Relaxed crystal structures

CuSn2As3 (Imm2), no spin, relaxed in r2SCAN+rVV10:
{"group": "Imm2", "cell": {"a": 12.439, "b": 4.169, "c": 5.843}, "sites": [["Cu", "2a", 0, 0, 0], ["Sn", "4c", 0.3381, 0, -0.0303], ["As", "2b", 0, 0.5, 0.1864], ["As", "4c", 0.3478, 0.5, 0.251]]}

AgSn2As3 (Imm2), no spin, relaxed in r2SCAN+rVV10:
{"group": "Imm2", "cell": {"a": 12.693, "b": 4.25, "c": 6.097}, "sites": [["Ag", "2a", 0, 0, 0], ["Sn", "4c", 0.3355, 0, -0.0231], ["As", "2b", 0, 0.5, 0.2274], ["As", "4c", 0.3386, 0.5, 0.2407]]}
